Relaxed crystal structures

Be2GeSiN4 (P21), relaxed in r2SCAN:
{"group": "P2_1", "cell": {"a": 5.827, "b": 4.751, "c": 5.059, "beta": 90.02}, "sites": [["Ge", "2a", 0.1293, 0, 0.0889], ["Si", "2a", 0.3793, -0.0053, 0.5865], ["Be", "2a", 0.6227, -0.0019, 0.0827], ["Be", "2a", 0.8726, -0.0015, 0.5806], ["N", "2a", 0.1339, 0.3901, 0.0863], ["N", "2a", 0.3799, 0.3655, 0.5813], ["N", "2a", 0.6158, 0.3701, 0.091], ["N", "2a", 0.871, 0.3716, 0.5668]]}

Be2GeSiN4 (C2221), relaxed in r2SCAN:
{"group": "C222_1", "cell": {"a": 7.159, "b": 7.008, "c": 5.81}, "sites": [["Ge", "4a", 0.1714, 0, 0], ["Be", "4a", 0.8165, 0, 0], ["Si", "4b", 0, 0.6698, 0.25], ["Be", "4b", 0, 0.3237, 0.25], ["N", "8c", 0.3177, 0.0035, 0.2577], ["N", "8c", 0.9915, 0.1924, 0.9971]]}
